Relaxed structures: amorphous Ta80Ti13Si7 oxide

A learned potential made each cell by melting and quenching, and DFT then relaxed it at 0 K.

A cell of the glass, with its volume free (O72Si2Ta24Ti4), relaxed in r2SCAN+rVV10:
102
Lattice="11.0955 0 0 0 11.0955 0 0 0 11.0955" pbc="T T T"
O 9.507 5.738 0.133
O 6.447 0.992 0.203
O 3.496 0.482 0.298
Ta 7.706 6.416 0.378
Ta 4.612 1.96 0.621
O 0.653 4.38 0.627
O 3.43 3.437 0.708
O 5.8 6.9 0.703
O 5.637 9.559 0.815
Ta 7.537 10.376 0.786
O 9.068 0.279 0.872
O 0.187 7.772 0.854
O 9.849 2.768 1.064
Ta 10.677 1.055 1.683
Ta 1.898 3.808 1.933
O 1.166 2.052 1.953
O 0.151 10.294 2.01
O 7.705 5.644 2.104
O 8.405 9.117 2.131
O 5.558 2.436 2.199
O 2.576 5.683 2.36
Ta 10.816 8.557 2.545
O 6.76 0.009 2.567
Ta 4.992 9.659 2.555
O 3.626 8.42 2.758
O 4.33 0.201 3.295
O 9.474 7.107 3.299
O 9.982 1.164 3.441
O 3.017 2.992 3.351
Ti 5.804 1.274 3.536
O 0.615 4.321 3.453
O 1.206 8.099 3.453
O 6.201 8.791 3.647
O 8.79 3.435 3.672
Ta 2.808 6.89 3.684
Ta 8.383 5.231 3.869
Ta 8.107 8.478 3.908
O 9.883 9.438 4.175
O 4.436 6.218 4.434
O 7.348 6.811 4.576
O 6.792 4.492 4.837
Si 3.254 2.648 4.887
O 4.908 2.59 4.943
O 7.041 1.389 5.023
Ta 9.355 2.092 5.019
O 1.689 6.234 5.087
Ta 0.706 4.594 5.262
O 9.762 5.367 5.327
O 2.755 1.2 5.483
O 10.921 2.815 5.644
Ti 5.833 6.18 5.579
O 7.953 9.333 5.64
O 2.377 3.74 5.717
O 9.159 0.43 5.991
O 0.692 10.29 5.989
O 5.442 10.525 5.965
Ta 10.034 9.728 6.142
O 3.1 9.248 6.238
Ta 6.375 3.042 6.299
O 8.262 3.075 6.347
O 10.224 7.835 6.349
Ti 7.127 10.908 6.375
O 5.219 7.552 6.578
Ta 2.333 10.965 6.719
O 5.645 4.853 6.961
O 7.673 6.265 6.97
O 0.249 5.28 7.233
Ta 9.57 6.269 7.239
Ta 4.707 9.224 7.337
O 4.589 2.531 7.352
O 6.924 1.031 7.733
O 6.657 9.443 7.854
O 9.339 9.869 7.941
O 1.266 0.442 8.195
O 3.683 10.759 8.164
O 6.797 3.322 8.356
O 2.563 4.659 8.379
Ta 7.012 5.238 8.566
Si 1.037 5.038 8.66
O 8.938 4.956 8.656
O 9.332 7.487 8.716
Ta 3.962 3.418 8.805
Ta 8.066 8.894 9.02
O 4.45 8.357 9.071
O 0.214 3.816 9.327
O 4.901 5.237 9.424
O 0.889 6.487 9.38
O 6.796 7.09 9.375
O 2.846 2.125 9.472
Ta 7.178 1.668 9.566
O 8.743 2.493 9.919
O 7.72 10.708 9.86
Ta 2.024 0.28 9.96
O 5.366 2.628 10.07
O 1.782 9.441 10.094
Ta 4.734 6.938 10.266
O 7.202 4.877 10.541
Ti 1.394 7.741 10.608
Ta 10.055 3.975 10.761
O 0.579 0.782 10.901
O 3.029 7.018 11.035
O 8.077 8.49 10.959

A cell of the glass, with its volume free (O72Si2Ta24Ti4), relaxed in r2SCAN+rVV10:
102
Lattice="11.3409 0 0 0 11.3409 0 0 0 11.3409" pbc="T T T"
O 8.635 7.709 0.487
O 3.562 10.646 0.679
O 1.577 4.125 0.784
O 4.069 5.672 0.757
O 1.716 6.856 0.779
O 4.923 8.163 0.81
Ta 5.363 10.15 0.831
O 0.837 10.451 0.753
O 10.562 6.196 0.925
Ta 0.427 2.602 0.96
O 7.74 2.11 1.068
O 10.247 1.21 1.272
O 6.768 6.174 1.281
O 5.099 1.949 1.642
Ta 0.765 5.552 1.794
Ta 3.607 7.102 1.902
O 10.854 3.933 2.179
Ta 9.55 7.269 2.221
Ti 1.062 9.579 2.282
O 1.43 1.847 2.415
O 2.637 8.669 2.392
O 10.755 8.665 2.453
O 6.101 10.265 2.516
Ta 8.608 1.435 2.634
O 2.34 6.008 3.116
O 7.95 8.037 3.064
O 8.665 10.955 3.051
O 6.13 4.079 3.203
O 8.713 5.491 3.157
Ta 6.718 5.785 3.179
O 4.922 6.788 3.258
O 6.916 1.585 3.411
O 3.659 3.679 3.439
O 10.998 6.24 3.378
Ta 5.092 2.322 3.467
O 1.397 10.818 3.532
Si 1.987 0.984 3.672
O 3.626 1.063 3.804
O 9.404 2.692 3.869
Ta 10.237 4.424 3.986
Ta 7.383 9.759 4.05
O 0.898 4.095 4.265
Ta 2.649 4.724 4.59
O 5.907 8.868 4.891
O 6.772 6.293 4.986
O 1.32 1.534 5.06
O 8.749 9.119 5.349
O 7.096 11.193 5.284
O 5.701 2.49 5.46
O 4.354 5.339 5.596
Ta 5.229 7.272 5.666
O 3.302 7.786 5.678
O 10.294 4.896 5.816
O 3.145 3.214 5.947
O 0.08 8.05 6.193
O 1.667 5.57 6.265
Si 2.047 2.083 6.385
Ti 1.794 7.403 6.574
Ta 6.589 1.085 6.652
Ta 9.633 8.277 6.73
Ta 4.977 3.884 6.873
O 2.787 0.826 7.07
O 8.75 6.704 7.166
Ta 0.096 4.566 7.335
O 6.61 4.633 7.291
O 8.032 1.731 7.396
O 1.121 2.941 7.383
O 5.856 7.227 7.358
O 5.105 2.136 7.816
O 5.769 11.069 7.778
O 10.048 3.524 8.06
Ti 7.397 6.052 8.289
O 2.078 7.783 8.267
O 9.496 9.213 8.306
Ta 4.085 0.436 8.381
O 4.093 4.53 8.375
O 0.255 5.879 8.577
O 3.3 10.168 8.953
O 8.284 4.954 9.385
O 7.78 7.551 9.526
Ta 9.109 3.138 9.621
O 0.541 10.736 9.588
O 9.638 1.22 9.721
O 7.272 2.613 9.909
O 3.349 1.07 9.986
O 2.488 5.679 9.992
O 5.723 6.219 9.974
Ta 1.415 7.257 9.99
Ti 9.341 8.563 10.117
O 10.939 7.822 10.209
Ta 4.237 5.045 10.264
Ta 2.264 10.788 10.516
O 2.226 8.786 10.639
Ta 10.646 0.16 10.833
O 4.825 3.364 10.789
O 5.843 0.286 10.941
O 1.041 1.359 11.025
O 10.356 3.403 10.975
O 6.713 9.326 11.068
O 9.442 10.091 11.082
Ta 6.74 7.432 11.2
Ta 6.153 2.069 11.329

A cell of the glass, with its volume free (O72Si2Ta24Ti4), relaxed in r2SCAN+rVV10:
102
Lattice="11.3439 0 0 0 11.3439 0 0 0 11.3439" pbc="T T T"
Ti 10.267 4.967 0.187
Ta 8.356 2.191 0.295
O 4.789 5.491 0.264
O 3.432 8.079 0.326
Ta 0.595 2.18 0.638
O 9.322 9.244 0.696
Ta 5.115 7.407 0.829
O 10.199 1.641 0.936
Ta 7.621 10.025 0.914
O 7.593 0.522 1.026
O 5.914 9.097 1.159
Ta 2.259 9.736 1.36
O 11.11 7.474 1.675
O 7.955 3.006 2.031
O 10.012 4.68 1.958
O 0.555 10.095 2.036
O 1.467 2.449 2.24
O 3.278 11.063 2.268
O 5.276 6.789 2.609
O 2.35 8.458 2.686
O 7.695 9.814 2.841
O 5.101 1.284 3.264
Ta 0.309 8.459 3.261
Ta 9.044 3.709 3.375
Si 4.279 11.268 3.518
O 9.773 8.48 3.677
O 10.611 2.822 3.825
O 5.75 4.37 3.94
O 5.115 9.904 3.914
Ta 1.179 2.756 4.147
O 1.282 4.657 4.241
O 8.548 5.288 4.302
O 3.149 2.756 4.385
O 3.53 5.944 4.44
Ta 5.428 6.261 4.414
O 0.996 7.132 4.406
O 6.943 7.569 4.398
Ta 8.155 9.022 4.415
O 1.134 0.877 4.456
Ta 4.968 2.748 4.581
O 8.106 2.395 4.683
O 0.343 9.705 4.789
Si 1.974 5.939 4.909
O 3.413 11.223 4.951
O 8.028 10.741 5.326
Ta 1.509 10.816 5.639
O 5.814 1.371 5.707
O 4.825 7.6 5.746
Ta 4.402 9.4 5.668
Ta 7.651 1.179 6.035
O 8.959 7.69 5.986
Ti 8.493 5.811 6.074
O 0.765 2.883 6.164
O 4.73 3.686 6.282
O 6.635 5.542 6.282
O 2.628 9.317 6.3
O 9.586 4.376 6.513
O 1.905 5.934 6.539
O 5.501 10.158 6.902
O 9.438 1.636 6.984
O 0.679 0.144 7.151
O 7.135 2.793 7.417
Ta 10.83 3.225 7.382
Ta 5.982 4.156 7.577
O 9.66 10.052 7.564
O 11.243 7.548 7.74
Ta 9.465 8.244 7.791
O 7.567 0.075 7.885
O 8.689 6.245 8.038
Ti 1.099 6.247 8.11
O 7.39 8.442 8.317
O 0.285 4.616 8.393
Ta 9.511 0.444 8.584
O 2.757 1.237 8.75
Ta 6.339 10.098 8.723
O 11.033 1.862 8.822
O 1.978 10.019 8.829
O 4.568 3.74 8.876
Ti 1.049 0.297 8.98
O 2.411 7.078 9.124
O 4.685 9.007 9.128
O 6.577 5.15 9.299
O 5.274 0.299 9.508
Ta 7.756 6.697 9.709
O 9.423 8.106 9.747
O 10.843 10.882 9.662
Ta 2.953 8.768 9.766
O 8.581 1.162 10.001
Ta 3.69 0.877 10.282
O 7.261 10.03 10.362
Ta 5.172 3.951 10.638
O 11.201 6.43 10.633
O 6.304 7.384 10.698
O 9.283 3.656 10.771
O 1.575 0.93 10.937
O 6.685 2.995 11.035
O 1.155 8.951 11.061
O 3.351 10.459 11.062
O 4.013 2.517 11.226
O 8.676 6.122 11.192
O 0.519 3.857 11.279
Ta 10.781 8.146 11.274

A cell of the glass, with its volume free (O72Si2Ta24Ti4), relaxed in r2SCAN+rVV10:
102
Lattice="11.3786 0 0 0 11.3786 0 0 0 11.3786" pbc="T T T"
Ta 6.84 2.341 0.044
O 0.242 0.451 0.226
O 5.978 9.284 0.151
O 0.392 3.09 0.308
Ta 9.772 6.561 0.328
O 8.645 1.477 0.382
O 5.852 0.771 0.472
Ta 6.063 7.495 0.544
O 1.509 9.38 0.541
O 0.286 5.774 0.634
O 2.709 7.121 0.637
Ta 9.817 0.176 0.845
O 5.398 5.541 0.756
O 7.904 6.981 0.761
O 8.723 9.964 0.762
O 2.755 2.154 1.036
O 7.325 3.525 1.379
O 3.96 10.165 1.378
O 9.585 4.899 1.481
Ta 3.681 5.785 1.648
Ta 0.054 4.059 1.853
O 4.735 7.664 1.919
Ta 2.782 8.802 1.87
O 2.158 4.533 2.092
O 10.406 7.491 2.071
O 10.029 0.519 2.629
O 4.616 3.054 2.659
O 0.778 2.457 2.845
Ta 2.781 2.48 2.912
Ta 8.229 4.351 2.903
O 2.516 7.058 3.002
O 9.923 3.222 3.087
O 6.602 5.232 3.319
O 2.026 9.717 3.281
O 0.317 5.285 3.541
O 4.135 5.405 3.545
O 2.927 0.819 3.754
Ta 10.498 6.921 3.807
O 9.081 5.754 4.016
O 7.458 3.08 4.125
Ta 5.538 3.828 4.143
Ta 10.62 1.711 4.19
Ta 2.219 5.581 4.242
O 2.603 3.676 4.451
O 9.786 8.412 4.73
O 0.065 11.296 4.661
O 5.56 1.892 4.876
O 7.994 10.88 4.879
Ta 1.863 10.991 4.852
O 0.786 7.149 4.977
O 9.143 1.636 5.27
O 0.381 2.438 5.48
Ta 7.181 1.295 5.591
O 5.16 4.513 5.844
O 2.026 9.405 5.832
Ta 8.919 9.658 5.912
O 2.765 5.89 6.028
O 2.119 0.71 6.424
O 7.501 8.723 6.58
Ta 0.971 8.047 6.678
O 6.445 0.018 6.866
O 7.283 2.588 6.956
O 10.903 9.317 6.983
Ti 3.812 4.711 7.085
O 2.678 3.376 7.24
Ta 1.162 2.168 7.277
O 11.167 6.622 7.414
O 11.157 3.554 7.617
O 8.844 10.618 7.619
O 11.144 0.821 7.793
O 8.752 4.841 7.803
O 2.451 7.932 7.804
O 5.273 8.7 7.886
Ta 6.748 9.959 8.075
O 5.275 3.979 8.331
Ta 7.268 3.856 8.386
Ta 10.626 5.136 8.402
Ti 10.711 10.665 8.421
O 3.84 5.915 8.616
Ti 3.995 7.889 8.794
O 1.544 2.098 9.239
O 0.882 10.08 9.312
O 0.892 5.02 9.415
O 5.668 10.853 9.396
O 7.754 9.132 9.553
O 7.672 2.581 9.685
O 6.869 5.208 9.795
O 1.255 7.588 10.001
O 3.37 9.195 10.047
Ta 4.984 5.015 10.062
O 9.775 5.534 10.139
O 9.765 10.765 10.087
O 5.141 7.117 10.26
Si 1.704 9.121 10.315
Si 8.939 9.442 10.594
O 3.106 0.344 10.668
Ti 1.623 5.956 10.732
O 9.938 8.173 10.687
O 5.294 3.232 10.82
Ta 1.627 1.569 11.012
O 3.23 4.951 11.096
Ta 4.733 10.819 11.085

A cell of the glass, with its volume free (O72Si2Ta24Ti4), relaxed in r2SCAN+rVV10:
102
Lattice="11.119 0 0 0 11.119 0 0 0 11.119" pbc="T T T"
O 2.537 2.203 0.003
Ta 2.445 8.448 0.002
O 2.588 6.158 0.173
Ta 1.716 0.546 0.298
O 5.604 10.415 0.277
Ta 8.546 7.594 0.389
Si 8.417 11.049 0.549
O 9.193 5.606 0.781
O 8.352 9.442 0.838
O 0.953 9.778 0.808
O 9.716 0.763 1.124
O 7.956 3.271 1.201
O 10.379 7.578 1.207
O 3.55 4.337 1.404
O 7.296 0.624 1.532
O 7.15 6.889 1.558
O 1.877 7.778 1.739
Ti 7.673 4.882 1.834
Ta 5.384 0.227 1.898
O 4.72 1.972 1.896
Ta 2.932 6.172 2.143
O 4.564 7.075 2.113
O 1.368 1.013 2.2
O 10.388 3.667 2.236
O 3.695 10.271 2.24
Ta 9.255 2.195 2.31
Ta 10.385 5.745 2.337
Ta 0.16 9.021 2.393
O 1.145 5.212 2.603
O 5.994 4.821 2.664
Ta 4.563 3.471 3.12
O 8.782 5.412 3.276
O 10.058 10.06 3.267
Ta 6.015 7.054 3.393
O 10.841 7.392 3.488
O 7.918 2.384 3.636
O 10.371 1.332 3.724
O 7.292 8.401 3.728
O 1.58 9.351 3.658
O 5.645 10.863 3.668
O 2.642 3.011 3.757
O 3.693 5.122 3.751
Ta 1.285 1.575 4.024
O 2.286 6.864 4.102
O 4.869 8.406 4.214
Ta 3.537 9.891 4.162
O 2.795 0.501 4.547
O 5.514 2.77 4.513
Ta 1.829 4.851 4.622
O 7.987 10.978 4.89
O 0.627 3.259 5.043
O 6.126 6.071 5.013
Ti 6.619 9.658 4.959
Ta 0.883 7.757 5.146
Ta 9.902 10.906 5.224
O 0.333 5.871 5.287
Ta 7.36 2.26 5.449
O 10.749 9.215 5.491
O 0.441 0.808 5.739
O 2.542 8.909 5.753
O 4.747 10.321 5.797
O 9.188 2.008 5.982
O 7.328 4.003 6.136
O 2.651 4.989 6.25
Si 6.353 5.278 6.415
O 7.006 8.846 6.485
O 6.322 1.208 6.607
Ta 10.886 2.688 6.84
O 3.787 2.331 6.856
Ta 4.509 0.617 7.081
O 5.017 4.74 7.132
O 1.028 7.601 7.13
O 9.364 10.708 7.16
O 9.363 7.73 7.44
O 2.691 11.062 7.413
O 6.985 6.27 7.503
O 10.261 4.26 7.583
Ta 2.256 9.264 7.64
Ta 3.391 3.972 7.713
O 1.456 3.152 7.753
Ti 7.607 7.864 7.944
O 0.452 9.875 8.163
O 10.403 1.649 8.316
O 3.952 8.873 8.303
Ta 10.793 7.919 8.619
O 4.99 0.277 8.838
Ti 0.476 4.666 8.917
O 2.268 5.195 8.928
Ta 10.055 10.999 8.903
O 6.64 9.049 9.106
O 4.047 3.641 9.534
O 10.851 6.256 9.455
O 1.644 8.176 9.477
Ta 5.058 9.664 9.741
O 8.082 7.15 9.832
O 9.945 9.082 9.844
O 8.517 0.186 10.061
O 0.362 0.545 10.218
O 0.766 3.956 10.542
O 2.948 10.386 10.596
Ta 2.697 4.159 10.761
O 4.256 8.212 10.811

A cell of the glass, with its volume free (O72Si2Ta24Ti4), relaxed in r2SCAN+rVV10:
102
Lattice="11.0906 0 0 0 11.0906 0 0 0 11.0906" pbc="T T T"
O 7.08 6.729 0.104
Ti 6.155 9.719 0.138
O 10.825 4.204 0.199
Ta 10.521 0.558 0.54
O 6.955 3.867 0.54
O 2.451 7.924 0.504
Ta 0.225 8.237 0.585
Ta 8.903 3.733 0.696
Ta 1.345 4.971 0.672
O 5.524 0.077 0.963
O 1.017 1.501 1.05
O 4.791 8.375 0.973
Si 2.617 1.853 1.093
O 0.376 10.054 1.053
O 7.443 9.113 1.211
O 2.547 3.488 1.349
O 0.516 6.526 1.305
Ta 8.334 7.404 1.289
O 9.007 5.548 1.84
O 9.266 0.378 1.917
O 2.838 5.803 1.962
O 9.935 8.312 2.215
O 3.617 1.393 2.285
Ta 3.74 7.513 2.31
Si 5.039 0.609 2.411
O 9.177 3.171 2.504
O 5.304 6.224 2.485
O 0.647 4.538 2.856
O 6.3 1.484 3.049
O 2.588 8.749 3.111
Ta 2.724 4.364 3.404
O 7.678 7.426 3.355
O 4.696 10.48 3.378
Ti 8.353 0.552 3.502
Ta 10.001 4.722 3.477
O 4.492 3.805 3.637
O 6.957 4.646 3.919
O 8.176 9.97 3.917
O 1.983 2.732 4.072
Ta 6.183 6.418 4.105
O 4.711 7.935 4.106
Ta 9.417 8.341 4.104
O 9.989 6.472 4.221
O 10.958 9.423 4.408
Ta 6.124 2.982 4.524
Ti 3.642 9.535 4.522
O 9.919 0.721 4.567
O 2.586 5.818 4.572
O 2.163 0.061 4.815
O 7.8 1.934 4.942
O 9.899 3.692 5.057
O 4.686 1.877 5.302
O 4.862 5.786 5.496
Ta 0.414 10.889 5.454
Ta 2.858 1.959 5.611
O 2.57 8.467 5.84
O 9 8.301 5.945
O 4.758 10.178 5.928
Ta 9.43 2.11 6.116
O 7.109 6.517 6.071
Ta 3.176 6.754 6.241
O 0.173 1.571 6.322
O 6.288 3.756 6.256
O 2.628 3.599 6.47
O 1.696 6.044 7.13
O 0.386 9.926 7.081
O 2.548 1.065 7.212
Ta 5.841 5.345 7.218
O 4.77 7.778 7.173
O 8.836 0.563 7.287
Ta 8.263 7.475 7.463
O 8.974 3.269 7.564
O 7.096 9.283 7.641
Ta 5.17 9.599 7.625
O 9.541 6.085 7.678
O 3.993 5.464 7.808
Ta 2.257 4.434 8.229
O 3.286 9.995 8.164
O 5.083 0.405 8.548
O 0.413 4.003 8.454
Ta 1.51 9.421 8.549
Ti 9.769 4.529 8.55
O 6.914 6.415 8.558
O 9.29 8.67 8.572
Ta 8.596 10.413 8.705
O 6.017 4.121 8.764
O 3.071 2.867 8.909
O 2.685 7.794 8.896
Ta 3.32 0.907 8.974
O 1.591 11.007 9.534
O 5.136 8.886 9.704
O 0.498 8.498 9.827
O 8.607 4.772 10.007
O 7.258 10.554 9.985
O 9.96 10.913 9.951
O 2.098 5.299 10.094
Ta 6.524 5.124 10.263
Ta 3.856 7.574 10.313
O 4.739 5.91 10.472
O 3.343 1.301 10.87
O 9.382 2.099 11.049
O 9.593 7.637 10.996
